Relaxed structures: F-43m LiZnP(110) on Fm-3m PoO2(110)

1 cell of LiZnP(110) on 1 of PoO2(110), with [1-10] along [1-10]; the film is strained by −4.4% and −4.4% in the plane and +1.8% along its normal. The learned potential PET-MAD placed the film on the substrate, for up to three pairs of terminations. DFT then relaxed up to 6 Å on each side of the interface, with the rest of the substrate held and the rest of the film rigid, and the same atoms of each slab alone.

The strained slab of F-43m LiZnP(110) alone (11 Li, 11 P and 11 Zn atoms), relaxed in r2SCAN+rVV10:
33
Lattice="3.8459 0 0 0 5.4389 0 0 0 34.56" pbc="T T F"
Li 1.838 2.826 6.743
P 3.761 1.32 6.936
Zn 1.838 0.234 7.454
Zn 3.761 2.578 9.019
P 1.838 3.971 9.072
Li 3.761 5.379 9.139
P 3.761 1.286 11.139
Li 1.839 2.692 11.133
Zn 1.838 5.346 11.149
Zn 3.762 2.62 13.183
P 1.839 4.001 13.185
Li 3.761 5.396 13.184
P 3.762 1.281 15.233
Li 1.838 2.676 15.231
Zn 1.839 5.34 15.23
Zn 3.762 2.62 17.278
P 1.839 4.001 17.28
Li 3.761 5.396 17.279
P 3.762 1.281 19.328
Li 1.838 2.676 19.327
Zn 1.839 5.34 19.326
Zn 3.762 2.62 21.373
P 1.839 4.001 21.376
Li 3.761 5.396 21.374
P 3.761 1.289 23.407
Li 1.839 2.685 23.414
Zn 1.838 5.346 23.402
Li 3.761 5.366 25.397
Zn 3.762 2.571 25.508
P 1.838 3.969 25.477
Zn 1.836 0.231 27.099
P 3.761 1.331 27.587
Li 1.837 2.804 27.768
